Relaxed crystal structures

La3IrO7 (Cmcm), relaxed in r2SCAN+rVV10:
{"group": "Cmcm", "cell": {"a": 11.268, "b": 7.379, "c": 7.57}, "sites": [["La", "4a", 0, 0, 0], ["La", "8g", 0.2204, 0.3194, 0.25], ["Ir", "4b", 0, 0.5, 0], ["O", "4c", 0, 0.4087, 0.25], ["O", "8g", 0.1295, 0.033, 0.25], ["O", "16h", 0.1253, 0.32, 0.5442]]}

La2NiO4 (I4/mmm), relaxed in r2SCAN+rVV10:
{"group": "I4/mmm", "cell": {"a": 3.859, "c": 12.479}, "sites": [["La", "4e", 0, 0, 0.364], ["Ni", "2a", 0, 0, 0], ["O", "4c", 0, 0.5, 0], ["O", "4e", 0, 0, 0.1765]]}

KLaPt2O6 (C2/m), relaxed in r2SCAN+rVV10:
{"group": "C2/m", "cell": {"a": 5.646, "b": 9.414, "c": 6.685, "beta": 104.47}, "sites": [["La", "2b", 0, 0.5, 0], ["K", "2c", 0, 0, 0.5], ["Pt", "4g", 0, 0.1685, 0], ["O", "4i", 0.1763, 0, 0.169], ["O", "8j", 0.247, 0.3118, 0.1738]]}

KLaPt2O6 (P312), relaxed in r2SCAN+rVV10:
{"group": "P312", "cell": {"a": 5.543, "c": 6.514}, "sites": [["La", "1a", 0, 0, 0], ["Pt", "1c", "1/3", "2/3", 0], ["Pt", "1e", "2/3", "1/3", 0], ["K", "1d", "1/3", "2/3", 0.5], ["O", "6l", 0.3788, -0.0002, 0.1713]]}

SrLaNiO4 (I4mm), relaxed in r2SCAN+rVV10:
{"group": "I4mm", "cell": {"a": 3.81, "c": 12.325}, "sites": [["La", "2a", 0, 0, 0.362], ["Sr", "2a", 0, 0, 0.6414], ["Ni", "2a", 0, 0, 0.0057], ["O", "4b", 0, 0.5, -0.0031], ["O", "2a", 0, 0, 0.169], ["O", "2a", 0, 0, 0.8407]]}

LaNi2SbO6 (C2/m), relaxed in r2SCAN+rVV10:
{"group": "C2/m", "cell": {"a": 5.257, "b": 8.955, "c": 5.806, "beta": 103.14}, "sites": [["Sb", "2b", 0, 0.5, 0], ["La", "2c", 0, 0, 0.5], ["Ni", "4g", 0, 0.1696, 0], ["O", "4i", 0.225, 0, 0.1885], ["O", "8j", 0.2136, 0.3416, 0.1941]]}

LaBiNi2O6 (C2/m), relaxed in r2SCAN+rVV10:
{"group": "C2/m", "cell": {"a": 5.406, "b": 9.062, "c": 5.849, "beta": 103.77}, "sites": [["Bi", "2b", 0, 0.5, 0], ["La", "2c", 0, 0, 0.5], ["Ni", "4g", 0, 0.1689, 0], ["O", "4i", 0.2104, 0, 0.1909], ["O", "8j", 0.2281, 0.3336, 0.1978]]}

LaNi2SbO6 (P63/m), relaxed in r2SCAN+rVV10:
{"group": "P6_3/m", "cell": {"a": 5.212, "c": 11.236}, "sites": [["Sb", "2b", 0, 0, 0], ["La", "2c", "1/3", "2/3", 0.25], ["Ni", "4f", "1/3", "2/3", -0.0153], ["O", "12i", 0.3148, -0.0143, 0.0958]]}

CaLaNiO4 (I4mm), relaxed in r2SCAN+rVV10:
{"group": "I4mm", "cell": {"a": 3.765, "c": 12.028}, "sites": [["La", "2a", 0, 0, 0.362], ["Ca", "2a", 0, 0, 0.6409], ["Ni", "2a", 0, 0, 0.0093], ["O", "4b", 0, 0.5, 0.0045], ["O", "2a", 0, 0, 0.1706], ["O", "2a", 0, 0, 0.8359]]}

NaLaNiO4 (P4/nmm), relaxed in r2SCAN+rVV10:
{"group": "P4/nmm", "origin": 2, "cell": {"a": 3.662, "c": 12.64}, "sites": [["La", "2c", 0.25, 0.25, 0.8833], ["Na", "2c", 0.25, 0.25, 0.591], ["Ni", "2c", 0.25, 0.25, 0.2752], ["O", "4f", 0.75, 0.25, 0.2491], ["O", "2c", 0.25, 0.25, 0.0793], ["O", "2c", 0.25, 0.25, 0.412]]}

BaLaNiO4 (I4mm), relaxed in r2SCAN+rVV10:
{"group": "I4mm", "cell": {"a": 3.888, "c": 12.619}, "sites": [["La", "2a", 0, 0, 0.364], ["Ba", "2a", 0, 0, 0.6439], ["Ni", "2a", 0, 0, 0.0026], ["O", "4b", 0, 0.5, -0.0098], ["O", "2a", 0, 0, 0.1698], ["O", "2a", 0, 0, 0.8466]]}
